Relaxed structures from a DFT study of Ge on Ga's site next to interstitial O in Ga2O3 (C2/m)

They can include metastable forms and reference structures, such as a clean host or a free molecule. Learned potentials proposed many of the starting structures, and made any amorphous part.

A periodic cell (Ga67GeO103, charge +2, net moment 1 μB), relaxed in HSE06:
171
Lattice="-3.3664 -4.563 -11.2802 -1.3865 -12.168 5.6401 -10.8923 6.084 -5.6401" pbc="T T T"
Ga -13.537 1.511 -15.244
O -13.098 -4.565 -13.483
O -13.092 -1.533 -13.49
O -13.109 1.547 -13.452
Ga -10.201 -3.043 -12.947
Ga -10.208 0 -12.94
O -9.213 -4.565 -12.661
O -9.222 -1.52 -12.65
Ga -13.429 -6.084 -12.358
Ga -13.442 -3.048 -12.329
Ga -13.427 -0.036 -12.333
O -5.414 -4.562 -11.65
O -11.549 -3.045 -11.65
O -11.541 -6.095 -11.632
O -11.557 0.007 -11.636
O -13.591 -7.602 -10.964
O -7.455 -6.079 -10.92
O -13.588 -4.588 -10.894
O -7.472 -3.035 -10.915
O -13.597 -1.53 -10.917
Ga -11.684 -10.689 -10.266
Ga -11.663 -7.639 -10.302
Ga -11.683 -4.523 -10.282
Ga -5.56 -6.086 -10.232
Ga -5.614 -3.058 -10.239
Ga -11.715 -1.517 -10.227
Ga -11.7 1.494 -10.193
O -9.782 -7.595 -9.93
O -3.646 -6.08 -9.896
O -9.788 -4.555 -9.924
O -9.808 -1.519 -9.909
O -9.8 1.528 -9.903
Ga -8.818 -9.13 -9.627
Ga -8.799 -6.075 -9.633
Ga -8.816 -3.033 -9.622
Ga -8.823 0 -9.613
O -12.057 -12.174 -9.075
O -11.907 -9.168 -9.117
O -5.908 -7.596 -9.062
O -5.92 -4.568 -9.071
O -12.053 -3.048 -9.078
O -5.907 -1.523 -9.08
O -12.049 -0.013 -9.056
O -12.059 3.034 -9.065
O -11.925 -6.034 -9.041
O -13.374 -7.635 -8.253
O -8.36 -12.163 -7.837
O -8.406 -9.104 -7.842
O -8.387 -6.082 -7.844
O -8.388 -3.057 -7.84
O -8.357 -0.011 -7.842
Ga -5.454 -10.648 -7.282
Ga -11.625 -9.138 -7.302
Ga -5.431 -7.605 -7.295
Ge -11.602 -6.08 -7.313
Ga -5.441 -4.571 -7.306
Ga -11.624 -3.035 -7.306
Ga -5.484 -1.524 -7.303
Ga -11.593 -0.006 -7.28
Ga -11.593 3.039 -7.283
O -4.467 -12.176 -6.985
O -10.624 -10.636 -6.988
O -4.457 -9.132 -6.993
O -10.671 -7.544 -7.021
O -4.443 -6.081 -7.004
O -10.664 -4.62 -7.009
O -4.454 -3.03 -7.021
O -10.617 -1.541 -6.998
O -10.606 1.516 -7.008
O -10.609 4.568 -7.023
Ga -8.7 -13.681 -6.679
Ga -8.704 -10.635 -6.692
Ga -8.66 -7.596 -6.679
Ga -8.654 -4.569 -6.679
Ga -8.702 -1.526 -6.683
Ga -8.693 1.516 -6.687
Ga -2.627 -3.167 -6.505
O -12.923 -6.077 -6.106
O -6.793 -13.68 -5.992
O -6.818 -10.63 -6.004
O -12.98 -9.118 -6.001
O -6.786 -7.599 -6.006
O -6.782 -4.566 -6.012
O -6.807 -1.534 -6.004
O -6.803 1.514 -6.004
O -8.869 -12.163 -5.275
O -8.864 -9.099 -5.29
O -8.854 -6.082 -5.289
O -8.857 -3.065 -5.293
O -2.711 -1.495 -5.304
O -8.856 -0.011 -5.276
O -8.852 3.041 -5.281
O -2.722 -4.592 -5.215
Ga -7.013 -12.148 -4.594
Ga -6.958 -9.121 -4.597
Ga -13.085 -7.638 -4.561
Ga -6.952 -6.091 -4.591
Ga -6.956 -3.044 -4.599
Ga -6.97 -0.004 -4.595
Ga -6.967 3.035 -4.591
O -5.076 -15.251 -4.286
Ga -4.217 -13.684 -4.313
O -5.088 -12.122 -4.28
O -5.041 -9.126 -4.253
O -11.183 -7.609 -4.302
O -5.046 -6.094 -4.265
O -11.182 -4.563 -4.286
O -5.029 -3.043 -4.289
O -11.189 -1.521 -4.261
O -5.04 -0.001 -4.29
O -11.187 1.52 -4.261
Ga -4.045 -10.633 -3.964
Ga -10.187 -9.126 -3.975
Ga -4.049 -7.606 -3.98
Ga -10.196 -6.088 -3.987
Ga -10.193 -3.038 -3.994
Ga -4.069 -1.518 -3.962
Ga -10.199 0.001 -3.981
Ga -10.193 3.037 -3.984
Ga -4.086 -4.576 -3.929
O -7.285 -4.565 -3.45
O -7.325 -10.634 -3.435
O -7.303 -7.607 -3.439
O -7.292 -1.528 -3.44
O -7.294 1.513 -3.439
O -3.776 -13.678 -2.316
O -3.617 -10.668 -2.174
O -9.742 -9.128 -2.203
O -3.578 -7.597 -2.206
O -9.745 -6.097 -2.217
O -3.588 -4.56 -2.18
O -9.727 -3.044 -2.226
O -3.581 -1.52 -2.206
O -3.59 1.525 -2.188
Ga -6.862 -10.635 -1.666
Ga -6.835 -7.606 -1.666
Ga -6.818 -4.565 -1.679
Ga -6.828 -1.526 -1.666
O -5.864 -12.172 -1.388
O -5.847 -9.131 -1.368
O -5.84 -6.088 -1.384
O -11.996 -4.547 -1.377
O -5.837 -3.042 -1.383
Ga -3.937 -9.087 -1.051
Ga -10.061 -4.576 -1.089
Ga -10.083 -7.613 -1.045
Ga -3.933 -6.078 -1.03
Ga -3.928 -3.038 -1.028
Ga -3.936 -0.005 -1.041
Ga -4.04 -12.046 -0.889
O -2.053 -9.144 -0.358
O -8.184 -7.608 -0.372
O -8.177 -4.562 -0.398
O -2.044 -6.087 -0.346
O -2.039 -3.037 -0.348
O -4.096 -10.639 0.418
O -4.091 -7.611 0.361
O -10.229 -6.07 0.365
O -4.092 -4.561 0.375
Ga -2.191 -10.599 1.083
Ga -2.205 -7.575 1.052
Ga -2.209 -4.555 1.066
O -6.408 -6.101 1.344
O -6.437 -9.122 1.371
Ga -5.478 -10.639 1.701
Ga -5.431 -7.613 1.664
O -2.514 -12.165 2.169
O -2.561 -9.1 2.203
O -2.551 -6.077 2.225
Ga -2.089 -12.162 3.975
Ga -2.11 -9.115 3.965

A periodic cell (Ga67GeO103, charge +2, net moment 1 μB), relaxed in HSE06:
171
Lattice="-3.3664 -4.563 -11.2802 -1.3865 -12.168 5.6401 -10.8923 6.084 -5.6401" pbc="T T T"
Ga -13.542 1.548 -15.225
O -13.095 -4.578 -13.495
O -13.092 -1.569 -13.491
O -13.121 1.441 -13.435
Ga -10.204 -3.05 -12.947
Ga -10.212 -0.013 -12.935
O -9.205 -4.565 -12.657
O -9.22 -1.53 -12.653
Ga -13.41 -6.097 -12.389
Ga -13.444 -3.072 -12.33
Ga -13.43 -0.087 -12.325
O -5.408 -4.56 -11.66
O -11.535 -6.095 -11.631
O -11.55 -3.064 -11.65
O -11.547 -0.021 -11.625
O -13.575 -7.599 -11
O -7.447 -6.077 -10.928
O -13.597 -4.598 -10.9
O -7.473 -3.045 -10.918
O -13.598 -1.546 -10.913
Ga -11.665 -7.641 -10.285
Ga -11.701 -4.552 -10.277
Ga -11.702 -10.666 -10.243
Ga -5.548 -6.082 -10.235
Ga -5.615 -3.051 -10.238
Ga -11.71 -1.534 -10.228
Ga -11.678 1.48 -10.18
O -9.783 -7.593 -9.925
O -3.64 -6.061 -9.902
O -9.807 -4.58 -9.908
O -9.804 -1.535 -9.909
O -9.783 1.516 -9.888
Ga -8.816 -9.128 -9.633
Ga -8.785 -6.083 -9.638
Ga -8.822 -3.055 -9.629
Ga -8.82 -0.017 -9.609
O -12.054 -12.169 -9.07
O -11.954 -9.125 -9.085
O -5.904 -7.596 -9.065
O -5.903 -4.565 -9.072
O -12.054 -3.068 -9.083
O -5.913 -1.514 -9.08
O -12.036 -0.028 -9.051
O -12.059 3.033 -9.063
O -12.028 -6.105 -9.026
O -14.165 -8.326 -8.087
O -8.353 -12.168 -7.846
O -8.406 -9.101 -7.848
O -8.376 -6.084 -7.849
O -8.382 -3.064 -7.85
O -8.352 -0.017 -7.84
Ga -5.457 -10.665 -7.278
Ga -11.593 -9.155 -7.291
Ga -5.437 -7.619 -7.295
Ge -11.585 -6.085 -7.33
Ga -5.417 -4.574 -7.306
Ga -11.625 -3.038 -7.312
Ga -5.457 -1.526 -7.308
Ga -11.586 -0.012 -7.275
Ga -11.587 3.038 -7.284
O -4.465 -12.201 -6.991
O -10.608 -10.657 -6.995
O -4.461 -9.148 -6.994
O -10.66 -7.547 -7.025
O -4.452 -6.102 -6.989
O -10.658 -4.625 -7.036
O -4.417 -3.033 -7.038
O -10.611 -1.549 -6.999
O -10.602 1.514 -7.007
O -10.604 4.569 -7.027
Ga -8.701 -13.686 -6.687
Ga -8.696 -10.636 -6.706
Ga -8.653 -7.595 -6.68
Ga -8.638 -4.57 -6.686
Ga -8.69 -1.533 -6.69
Ga -8.69 1.514 -6.687
Ga -2.586 -3.227 -6.49
O -12.914 -6.116 -6.146
O -6.796 -13.686 -6.002
O -6.834 -10.62 -6.018
O -12.913 -9.164 -5.959
O -6.79 -7.597 -6.005
O -6.768 -4.561 -6.015
O -6.79 -1.538 -6.011
O -6.804 1.516 -6.003
O -2.688 -1.508 -5.372
O -8.875 -12.173 -5.281
O -8.869 -9.094 -5.296
O -8.85 -6.071 -5.294
O -8.848 -3.065 -5.304
O -8.849 -0.015 -5.28
O -8.852 3.044 -5.276
O -2.705 -4.615 -5.193
Ga -7.047 -12.131 -4.59
Ga -6.969 -9.108 -4.599
Ga -13.068 -7.651 -4.578
Ga -6.949 -6.08 -4.591
Ga -6.942 -3.038 -4.604
Ga -6.959 -0.004 -4.601
Ga -6.968 3.04 -4.59
Ga -4.262 -13.613 -4.49
O -5.143 -12.06 -4.354
O -5.078 -15.2 -4.287
O -5.057 -9.102 -4.263
O -11.171 -7.61 -4.298
O -5.047 -6.082 -4.26
O -11.183 -4.566 -4.304
O -5.011 -3.037 -4.303
O -11.187 -1.522 -4.265
O -5.023 -0.004 -4.304
O -11.184 1.525 -4.266
Ga -4.061 -10.608 -3.976
Ga -10.179 -9.131 -3.969
Ga -4.054 -7.593 -3.979
Ga -10.19 -6.087 -3.99
Ga -10.189 -3.04 -4.013
Ga -4.037 -1.516 -3.997
Ga -10.197 0.004 -3.993
Ga -10.197 3.049 -3.983
Ga -4.08 -4.571 -3.925
O -7.351 -10.614 -3.435
O -7.315 -7.591 -3.439
O -7.277 -4.553 -3.449
O -7.28 -1.526 -3.443
O -7.283 1.51 -3.442
O -3.621 -13.171 -2.596
O -3.633 -10.595 -2.189
O -9.739 -9.126 -2.196
O -3.577 -7.573 -2.209
O -9.744 -6.096 -2.217
O -3.582 -4.554 -2.177
O -9.712 -3.056 -2.249
O -3.571 -1.516 -2.228
O -3.582 1.526 -2.2
Ga -6.868 -10.623 -1.67
Ga -6.851 -7.592 -1.664
Ga -6.818 -4.558 -1.674
Ga -6.818 -1.523 -1.668
O -5.862 -12.155 -1.402
O -5.861 -9.114 -1.367
O -5.845 -6.081 -1.379
O -11.998 -4.544 -1.386
O -5.83 -3.039 -1.38
Ga -3.948 -9.06 -1.059
Ga -10.053 -4.579 -1.097
Ga -3.924 -0.004 -1.056
Ga -10.083 -7.612 -1.036
Ga -3.936 -6.066 -1.029
Ga -3.917 -3.029 -1.038
Ga -4.021 -12.019 -0.934
O -2.051 -9.142 -0.363
O -8.193 -7.596 -0.363
O -8.173 -4.558 -0.386
O -2.035 -3.034 -0.35
O -2.04 -6.086 -0.345
O -4.086 -10.642 0.405
O -4.096 -7.602 0.357
O -10.236 -6.052 0.374
O -4.089 -4.56 0.375
Ga -2.204 -7.572 1.042
Ga -2.193 -10.6 1.07
Ga -2.206 -4.556 1.068
O -6.435 -9.123 1.365
O -6.423 -6.091 1.356
Ga -5.47 -10.638 1.688
Ga -5.442 -7.607 1.659
O -2.508 -12.172 2.15
O -2.571 -9.102 2.183
O -2.545 -6.082 2.225
Ga -2.132 -9.126 3.938
Ga -2.086 -12.165 3.963

A periodic cell (Ga67GeO103, charge +1), relaxed in HSE06:
171
Lattice="-3.3664 -4.563 -11.2802 -1.3865 -12.168 5.6401 -10.8923 6.084 -5.6401" pbc="T T T"
Ga -13.557 1.527 -15.258
O -13.109 -4.557 -13.503
O -13.096 -1.506 -13.5
O -13.1 1.535 -13.483
Ga -10.16 -3.053 -12.993
Ga -10.194 -0.025 -12.946
O -9.218 -4.572 -12.627
O -9.208 -1.539 -12.647
Ga -13.501 -3.003 -12.394
Ga -13.455 -6.072 -12.347
Ga -13.446 0.023 -12.335
O -11.523 -3.073 -11.679
O -11.545 0.009 -11.655
O -11.554 -5.969 -11.567
O -5.414 -4.562 -11.625
O -13.612 -4.414 -10.988
O -13.549 -7.58 -10.891
O -7.498 -6.068 -10.902
O -7.482 -3.056 -10.9
O -13.593 -1.491 -10.938
Ge -11.733 -4.403 -10.385
Ga -11.67 -7.785 -10.276
Ga -11.703 -10.734 -10.226
Ga -5.583 -6.076 -10.226
Ga -5.567 -3.04 -10.219
Ga -11.713 -1.404 -10.247
Ga -11.709 1.567 -10.231
O -9.777 -7.668 -9.946
O -3.66 -6.076 -9.905
O -9.918 -4.565 -9.91
O -9.804 -1.498 -9.937
O -9.793 1.537 -9.917
Ga -8.777 -9.177 -9.62
Ga -8.866 -6.108 -9.632
Ga -8.844 -3.033 -9.635
Ga -8.8 0.016 -9.632
O -12.007 -2.974 -9.171
O -12.057 -12.225 -9.071
O -12.024 -9.238 -9.069
O -5.932 -7.596 -9.086
O -12.566 -5.428 -9.112
O -5.907 -4.556 -9.067
O -5.892 -1.517 -9.072
O -12.059 0.053 -9.071
O -12.055 3.059 -9.057
O -11.823 -6.565 -8.783
O -8.409 -6.098 -7.861
O -8.383 -3.057 -7.867
O -8.364 -0.01 -7.854
O -8.331 -12.192 -7.843
O -8.314 -9.163 -7.848
Ga -5.45 -13.685 -7.294
Ga -5.466 -10.646 -7.314
Ga -11.586 -9.182 -7.289
Ga -5.466 -7.584 -7.319
Ga -5.441 -4.553 -7.297
Ga -11.623 -3.073 -7.343
Ga -5.454 -1.521 -7.293
Ga -11.587 -0.002 -7.298
Ga -11.594 3.045 -7.283
O -10.628 -1.549 -7.051
O -4.459 -12.16 -7.008
O -10.583 -10.689 -7.006
O -4.496 -9.111 -7.049
Ga -11.446 -6.169 -6.989
O -4.462 -6.078 -7.017
O -10.601 -4.57 -7.023
O -4.459 -3.035 -7.001
O -10.605 1.522 -7.008
O -10.602 4.565 -6.998
O -10.531 -7.73 -6.884
Ga -8.677 -13.699 -6.676
Ga -8.671 -10.673 -6.678
Ga -8.636 -7.647 -6.686
Ga -8.676 -4.567 -6.69
Ga -2.545 -3.026 -6.68
Ga -8.712 -1.531 -6.7
Ga -8.689 1.517 -6.704
O -6.79 -13.704 -5.996
O -6.783 -10.664 -5.999
O -12.933 -9.119 -5.998
O -6.793 -7.593 -6.011
O -6.802 -4.566 -6.019
O -6.812 -1.533 -6.008
O -6.802 1.51 -6.011
O -12.938 -6.085 -5.94
O -8.834 -12.179 -5.274
O -8.814 -9.154 -5.258
O -8.857 -6.08 -5.281
O -2.707 -4.548 -5.277
O -8.855 -3.045 -5.287
O -2.711 -1.514 -5.258
O -8.861 -0.012 -5.297
O -8.85 3.035 -5.289
Ga -6.934 -12.17 -4.59
Ga -6.946 -9.138 -4.576
Ga -6.957 -6.084 -4.602
Ga -6.968 -3.041 -4.601
Ga -6.971 -0.019 -4.615
Ga -6.956 3.008 -4.612
Ga -13.118 -7.587 -4.543
O -5.026 -15.197 -4.27
O -5.004 -12.158 -4.291
O -5.033 -9.115 -4.29
O -5.045 -6.074 -4.28
O -11.175 -4.567 -4.264
O -5.058 -3.041 -4.266
O -11.179 -1.524 -4.279
O -11.186 1.529 -4.27
O -11.186 -7.585 -4.246
O -5.063 -0.011 -4.249
Ga -4.035 -13.681 -3.967
Ga -4.038 -10.632 -3.97
Ga -10.186 -9.111 -3.992
Ga -4.053 -7.592 -3.995
Ga -10.171 -6.079 -3.951
Ga -4.056 -4.555 -3.987
Ga -10.19 -3.041 -3.98
Ga -4.065 -1.526 -3.971
Ga -10.199 0.003 -4
Ga -10.195 3.052 -3.999
O -7.316 1.497 -3.452
O -7.266 -10.658 -3.427
O -7.295 -7.601 -3.442
O -7.307 -4.564 -3.449
O -7.324 -1.524 -3.428
O -3.601 -13.669 -2.188
O -3.717 -10.612 -2.169
O -9.734 -9.125 -2.212
O -3.588 -7.6 -2.219
O -9.717 -6.087 -2.188
O -3.614 -4.551 -2.208
O -9.72 -3.032 -2.193
O -3.609 -1.524 -2.194
O -3.605 1.508 -2.189
Ga -6.823 -10.644 -1.651
Ga -6.848 -7.594 -1.665
Ga -6.82 -4.565 -1.688
Ga -6.85 -1.509 -1.662
O -5.846 -6.082 -1.378
O -11.977 -4.554 -1.36
O -5.876 -3.028 -1.363
O -5.863 -12.174 -1.339
O -5.872 -9.106 -1.347
Ga -3.927 -6.081 -1.062
Ga -3.951 -12.154 -1.031
Ga -3.959 -9.104 -1.03
Ga -10.079 -7.617 -1.043
Ga -10.074 -4.574 -1.047
Ga -3.946 -3.04 -1.041
Ga -3.93 -0.008 -1.033
O -2.047 -9.142 -0.385
O -8.186 -7.615 -0.36
O -2.041 -6.086 -0.37
O -8.174 -4.58 -0.391
O -2.055 -3.031 -0.358
O -4.095 -10.654 0.391
O -4.09 -7.616 0.359
O -10.23 -6.087 0.365
O -4.089 -4.572 0.351
Ga -2.197 -7.603 1.031
Ga -2.205 -4.558 1.042
Ga -2.216 -10.639 1.077
O -6.433 -9.151 1.384
O -6.417 -6.123 1.364
Ga -5.444 -10.669 1.673
Ga -5.429 -7.64 1.664
O -2.553 -12.152 2.245
O -2.53 -9.114 2.208
O -2.543 -6.087 2.19
Ga -2.08 -12.163 4.011

A periodic cell (Ga67GeO103, charge -1), relaxed in HSE06:
171
Lattice="-3.3664 -4.563 -11.2802 -1.3865 -12.168 5.6401 -10.8923 6.084 -5.6401" pbc="T T T"
Ga -13.549 1.51 -15.268
O -13.132 -4.536 -13.497
O -13.134 -1.508 -13.494
O -13.126 1.541 -13.48
Ga -10.172 -3.019 -12.963
Ga -10.195 0.042 -12.961
O -9.197 -4.55 -12.689
O -9.203 -1.493 -12.657
Ga -13.396 -6.06 -12.299
Ga -13.458 -3.027 -12.339
Ga -13.457 0.008 -12.328
O -11.559 -5.954 -11.702
O -11.538 -2.977 -11.688
O -11.556 0.008 -11.658
O -5.415 -4.566 -11.638
O -7.488 -6.093 -10.901
O -13.6 -4.516 -10.924
O -7.428 -3.005 -10.917
O -13.611 -1.508 -10.926
O -13.559 -7.584 -10.789
Ga -11.623 -4.449 -10.36
Ga -11.698 -1.477 -10.251
Ga -5.599 -6.086 -10.221
Ga -5.554 -3.038 -10.234
Ga -11.726 1.532 -10.228
O -9.707 -4.49 -10.008
O -9.884 -7.608 -9.875
O -3.681 -6.08 -9.9
O -9.777 -1.498 -9.916
O -9.811 1.524 -9.882
Ga -11.869 -7.629 -9.834
Ga -8.888 -9.139 -9.628
Ga -8.88 -6.077 -9.631
Ga -8.761 -2.999 -9.615
Ga -8.803 0.021 -9.616
O -12.033 -12.232 -9.096
O -11.851 -9.409 -9.148
O -5.927 -7.608 -9.064
O -11.757 -5.795 -9.112
O -5.929 -4.556 -9.078
O -12.016 -2.987 -9.108
O -5.868 -1.517 -9.061
O -12.056 0.011 -9.075
O -12.094 3.025 -9.03
O -12.685 -7.566 -7.999
O -8.372 -9.124 -7.861
O -8.354 -6.065 -7.865
O -8.357 -12.161 -7.835
O -8.407 -3.064 -7.821
O -8.364 -0.009 -7.836
Ge -11.701 -6.212 -7.352
Ga -5.418 -13.691 -7.293
Ga -5.449 -10.665 -7.293
Ga -11.699 -9.049 -7.319
Ga -5.458 -7.615 -7.298
Ga -5.512 -4.596 -7.296
Ga -11.598 -3.095 -7.331
Ga -5.382 -1.52 -7.285
Ga -11.603 -0.032 -7.3
Ga -11.622 3.018 -7.269
O -4.434 -12.17 -6.997
O -10.64 -10.591 -6.966
O -4.48 -9.132 -7.008
O -4.484 -6.093 -7.013
O -10.702 -4.687 -6.979
O -10.621 -1.559 -7.007
O -10.627 1.496 -6.997
O -10.633 4.539 -7.002
O -10.53 -7.535 -6.902
O -4.555 -3.11 -6.894
Ga -8.675 -13.68 -6.683
Ga -8.726 -10.626 -6.689
Ga -8.658 -7.594 -6.702
Ga -8.737 -4.595 -6.669
Ga -8.7 -1.532 -6.676
Ga -8.718 1.512 -6.682
Ga -2.618 -3.059 -6.64
O -6.776 -13.676 -6.008
O -6.806 -10.639 -6.011
O -6.806 -7.605 -6.009
O -12.925 -6.012 -5.986
O -6.839 -4.583 -5.995
O -6.802 -1.532 -6.009
O -6.836 1.528 -5.995
O -12.998 -9.167 -5.922
O -8.842 -12.159 -5.267
O -8.847 -9.129 -5.267
O -8.851 -6.072 -5.257
O -2.747 -4.584 -5.261
O -8.879 -3.057 -5.274
O -8.869 -0.013 -5.278
O -8.878 3.027 -5.281
O -2.719 -1.496 -5.214
Ga -6.957 -12.157 -4.596
Ga -6.966 -9.127 -4.601
Ga -6.977 -6.074 -4.581
Ga -6.966 -3.045 -4.61
Ga -6.969 -0.025 -4.603
Ga -6.967 3 -4.593
Ga -13.135 -7.632 -4.541
O -5.037 -15.228 -4.302
O -5.045 -12.138 -4.299
O -5.05 -9.117 -4.266
O -11.221 -7.618 -4.258
O -5.06 -6.087 -4.269
O -11.183 -1.526 -4.262
O -11.21 1.523 -4.272
O -11.182 -4.552 -4.242
O -5.062 -3.043 -4.219
O -5.062 -0.015 -4.229
Ga -4.045 -10.631 -3.991
Ga -10.206 -9.125 -3.992
Ga -4.056 -7.598 -3.986
Ga -10.224 -6.096 -3.999
Ga -4.079 -4.568 -3.959
Ga -10.214 0.008 -3.983
Ga -10.221 3.044 -3.988
Ga -4.105 -13.681 -3.941
Ga -10.189 -3.039 -3.944
Ga -4.074 -1.529 -3.933
O -7.309 -10.638 -3.437
O -7.305 -7.606 -3.443
O -7.301 -4.552 -3.439
O -7.316 -1.534 -3.444
O -7.308 1.494 -3.44
O -3.604 -10.67 -2.206
O -9.761 -9.145 -2.211
O -3.594 -7.608 -2.212
O -9.775 -6.126 -2.229
O -3.605 -4.563 -2.188
O -9.748 -3.041 -2.163
O -3.591 -1.528 -2.173
O -3.587 1.522 -2.199
O -4.176 -13.691 -2.122
Ga -6.891 -10.606 -1.657
Ga -6.823 -7.595 -1.679
Ga -6.851 -4.553 -1.662
Ga -6.851 -1.506 -1.666
O -5.847 -9.118 -1.381
O -5.836 -6.078 -1.411
O -11.964 -4.567 -1.354
O -5.867 -3.031 -1.354
O -5.942 -12.095 -1.26
Ga -3.93 -9.131 -1.054
Ga -10.105 -7.628 -1.058
Ga -4.014 -12.154 -1.006
Ga -3.943 -6.088 -1.039
Ga -10.031 -4.602 -1.043
Ga -3.96 -3.046 -1.018
Ga -3.936 0.001 -1.032
O -2.04 -9.134 -0.377
O -8.183 -7.664 -0.401
O -2.055 -6.091 -0.361
O -8.204 -4.685 -0.44
O -2.067 -3.052 -0.336
O -10.256 -6.138 0.336
O -4.099 -10.652 0.374
O -4.074 -7.638 0.354
O -4.127 -4.563 0.38
Ga -8.278 -6.193 0.932
Ga -2.194 -10.641 1.05
Ga -2.195 -7.613 1.037
Ga -2.239 -4.567 1.063
O -6.356 -6.16 1.286
O -6.421 -9.156 1.365
Ga -5.444 -10.672 1.67
Ga -5.403 -7.654 1.663
O -2.534 -12.161 2.221
O -2.534 -9.125 2.213
O -2.542 -6.101 2.21
Ga -2.076 -12.168 3.998

A periodic cell (Ga67GeO103, charge +2, net moment 1 μB), relaxed in DD-r2SCAN (26.5% exact exchange):
171
Lattice="-3.3153 -4.5262 -11.2031 -1.3831 -12.0698 5.6015 -10.7797 6.0349 -5.6015" pbc="T T T"
Ga -13.385 1.535 -15.119
O -12.942 -4.54 -13.401
O -12.939 -1.554 -13.398
O -12.966 1.43 -13.344
Ga -10.092 -3.026 -12.858
Ga -10.1 -0.014 -12.846
O -9.095 -4.528 -12.573
O -9.11 -1.518 -12.57
Ga -13.263 -6.046 -12.3
Ga -13.295 -3.046 -12.244
Ga -13.282 -0.085 -12.238
O -5.336 -4.522 -11.576
O -11.42 -3.039 -11.565
O -11.405 -6.045 -11.547
O -11.417 -0.021 -11.54
O -13.431 -7.538 -10.918
O -7.361 -6.027 -10.858
O -13.454 -4.562 -10.827
O -7.388 -3.02 -10.847
O -13.455 -1.534 -10.84
Ga -11.576 -10.579 -10.172
Ga -11.543 -7.578 -10.212
Ga -5.481 -6.033 -10.166
Ga -11.575 -4.517 -10.204
Ga -5.548 -3.027 -10.168
Ga -11.585 -1.522 -10.157
Ga -11.555 1.467 -10.111
O -9.677 -7.53 -9.854
O -3.592 -6.011 -9.831
O -9.7 -4.542 -9.836
O -9.698 -1.522 -9.837
O -9.678 1.506 -9.818
Ga -8.713 -9.053 -9.567
Ga -8.68 -6.033 -9.571
Ga -8.719 -3.028 -9.562
Ga -8.718 -0.015 -9.543
O -11.934 -12.07 -9.007
O -11.831 -9.052 -9.019
O -5.842 -7.533 -9.002
O -11.902 -6.055 -8.96
O -5.844 -4.528 -9.009
O -11.932 -3.044 -9.018
O -5.851 -1.502 -9.018
O -11.916 -0.028 -8.988
O -11.939 3.01 -9.003
O -14.019 -8.252 -8.038
O -8.252 -12.071 -7.792
O -8.307 -9.028 -7.795
O -8.279 -6.034 -7.794
O -8.282 -3.037 -7.796
O -8.252 -0.014 -7.787
Ge -11.462 -6.034 -7.277
Ga -5.361 -4.536 -7.256
Ga -11.507 -3.01 -7.26
Ga -5.399 -1.512 -7.259
Ga -5.398 -10.578 -7.228
Ga -11.472 -9.083 -7.239
Ga -5.379 -7.557 -7.245
Ga -11.47 -0.01 -7.225
Ga -11.472 3.015 -7.237
O -10.544 -7.486 -6.976
O -10.542 -4.585 -6.986
O -4.362 -3.007 -6.995
O -10.497 -1.534 -6.952
O -10.489 1.504 -6.962
O -10.492 4.534 -6.982
O -4.41 -12.102 -6.943
O -10.494 -10.574 -6.949
O -4.406 -9.073 -6.947
O -4.397 -6.051 -6.944
Ga -8.601 -10.551 -6.66
Ga -8.607 -13.575 -6.64
Ga -8.562 -7.534 -6.634
Ga -8.548 -4.53 -6.639
Ga -8.596 -1.518 -6.643
Ga -8.597 1.503 -6.64
Ga -2.548 -3.2 -6.449
O -12.779 -6.066 -6.1
O -6.719 -13.574 -5.955
O -6.759 -10.532 -5.973
O -6.715 -7.535 -5.961
O -6.694 -4.523 -5.97
O -6.714 -1.524 -5.966
O -6.728 1.505 -5.957
O -12.781 -9.088 -5.919
O -8.781 -9.019 -5.263
O -8.762 -6.021 -5.261
O -8.759 -3.039 -5.269
O -2.656 -1.495 -5.342
O -8.787 -12.074 -5.249
O -2.675 -4.579 -5.162
O -8.76 -0.014 -5.247
O -8.764 3.021 -5.243
Ga -6.977 -12.031 -4.558
Ga -6.899 -9.033 -4.569
Ga -6.88 -6.031 -4.561
Ga -6.871 -3.013 -4.573
Ga -6.886 -0.003 -4.57
Ga -6.897 3.016 -4.559
Ga -4.218 -13.502 -4.454
Ga -12.94 -7.587 -4.55
O -5.027 -15.079 -4.253
O -5.092 -11.959 -4.321
O -11.061 -7.547 -4.266
O -11.073 -4.529 -4.27
O -4.958 -3.012 -4.272
O -4.97 -0.003 -4.272
O -5.006 -9.027 -4.231
O -4.997 -6.033 -4.228
O -11.077 -1.509 -4.23
O -11.075 1.513 -4.233
Ga -10.082 -6.038 -3.96
Ga -10.082 -3.015 -3.982
Ga -3.986 -1.504 -3.971
Ga -10.09 0.005 -3.963
Ga -10.091 3.025 -3.954
Ga -4.013 -10.521 -3.947
Ga -10.072 -9.055 -3.941
Ga -4.006 -7.531 -3.95
Ga -4.031 -4.535 -3.898
O -7.287 -10.526 -3.412
O -7.251 -7.529 -3.415
O -7.212 -4.516 -3.425
O -7.214 -1.513 -3.418
O -7.218 1.499 -3.417
O -3.581 -13.053 -2.577
O -3.587 -10.507 -2.174
O -9.637 -9.051 -2.181
O -3.532 -7.512 -2.193
O -9.641 -6.046 -2.199
O -3.537 -4.516 -2.163
O -9.611 -3.03 -2.229
O -3.527 -1.504 -2.214
O -3.536 1.514 -2.185
Ga -6.808 -10.536 -1.66
Ga -6.79 -7.53 -1.653
Ga -6.758 -4.521 -1.662
Ga -6.757 -1.511 -1.656
O -5.805 -12.055 -1.395
O -5.803 -9.04 -1.36
O -5.786 -6.032 -1.372
O -11.882 -4.505 -1.376
O -5.771 -3.015 -1.374
Ga -9.957 -4.541 -1.084
Ga -3.908 -8.986 -1.048
Ga -9.986 -7.549 -1.027
Ga -3.896 -6.016 -1.022
Ga -3.878 -3.004 -1.031
Ga -3.886 -0.004 -1.049
Ga -3.981 -11.921 -0.929
O -2.029 -9.067 -0.356
O -8.114 -7.534 -0.356
O -8.094 -4.522 -0.378
O -2.019 -6.035 -0.338
O -2.013 -3.009 -0.344
O -4.051 -10.554 0.399
O -4.061 -7.539 0.353
O -10.144 -6.002 0.37
O -4.054 -4.521 0.369
Ga -2.187 -7.51 1.036
Ga -2.177 -10.513 1.063
Ga -2.19 -4.518 1.06
O -6.367 -6.041 1.349
O -6.38 -9.048 1.359
Ga -5.388 -7.545 1.648
Ga -5.417 -10.55 1.676
O -2.498 -12.073 2.136
O -2.559 -9.027 2.169
O -2.534 -6.032 2.211
Ga -2.08 -12.065 3.935
Ga -2.126 -9.05 3.911
